Relaxed crystal structures

WSe2 (P63/mmc), relaxed in r2SCAN+D4:
{"group": "P6_3/mmc", "cell": {"a": 3.301, "c": 14.365}, "sites": [["W", "2c", "1/3", "2/3", 0.25], ["Se", "4e", 0, 0, 0.1341]]}

WIrGa (F-43m), relaxed in r2SCAN+D4:
{"group": "F-43m", "cell": {"a": 5.889}, "sites": [["W", "4a", 0, 0, 0], ["Ga", "4b", 0.5, 0.5, 0.5], ["Ir", "4c", 0.25, 0.25, 0.25]]}

W3Se4 (R-3), relaxed in r2SCAN+D4:
{"group": "R-3", "cell": {"a": 9.619, "c": 11.24}, "sites": [["W", "18f", 0.8328, 0.8504, 0.3968], ["Se", "18f", 0.9634, 0.6713, 0.4172], ["Se", "6c", 0, 0, 0.2151]]}
